NaGaBi (C2/m)

NaGaBi was derived from NaGaAs (C2/m; itself a constructed crystal) by replacing As by Bi. Relaxed with PBEsol (GPAW) in place of PBEsol (VASP), this cell has proportions that differ by 6%, so its geometry is uncertain.

PBEsol: plane-wave DFT (VASP), gave the structure
PET-OMat-S: machine-learned potential, relaxed for itself
r2SCAN: meta-GGA DFT (VASP), relaxed for itself

Computing times, on virtual CPUs of a shared AMD EPYC server
Method | k-points | One run
PBEsol (VASP) | 10×10×5 | 2.3 min on 2 CPUs
r2SCAN (VASP) | 10×10×5 | 2.5 min on 6 CPUs
TM (VASP) | 10×10×5 | 2.7 min on 4 CPUs
HSE06 (VASP) | 6×6×3 | 32 min on 16 CPUs
PET-OMat-S | n/a | under 1 s on 1 CPU
One run is the wall time to compute the 6-atom cell from scratch, at fixed geometry with those k-points, plus any analysis of its bands, orbitals and charges, which differs between methods.

The density of states is a broadened average over interpolated bands, and can be 20% or more from the value at the Fermi level itself.

data_NaGaBi
_symmetry_space_group_name_H-M 'C2/m'
_symmetry_Int_Tables_number 12
_cell_length_a 10.618
_cell_length_b 4.498
_cell_length_c 7.221
_cell_angle_alpha 90
_cell_angle_beta 98.34
_cell_angle_gamma 90
loop_
_atom_site_label
_atom_site_fract_x
_atom_site_fract_y
_atom_site_fract_z
Na1 0.1194 0 0.2903
Ga1 0.3887 0 0.0489
Bi1 0.1739 0 0.7461

Formation energy (eV/atom): PBEsol gives −0.161, PET-OMat-S gives −0.158, r2SCAN gives −0.254
Volume per atom (Å³): PBEsol gives 28.43, PET-OMat-S gives 29.96, r2SCAN gives 29.30
Bulk modulus (GPa): PBEsol gives 19
Density of states at E_F (states/eV per atom): PBEsol gives 0.13, r2SCAN gives 0.06
Shear modulus (GPa): PBEsol gives 5
Debye temperature from elasticity (K): PBEsol gives 99
Highest phonon at Γ (cm⁻¹): PBEsol gives 196, PET-OMat-S gives 174

It has no band gap in PBEsol. In GPAW, PBEsol gives a volume per atom of 29.11 Å³.

At 0 K, PBEsol finds no imaginary vibration at the zone centre, though PET-OMat-S finds almost no stiffness against one strain.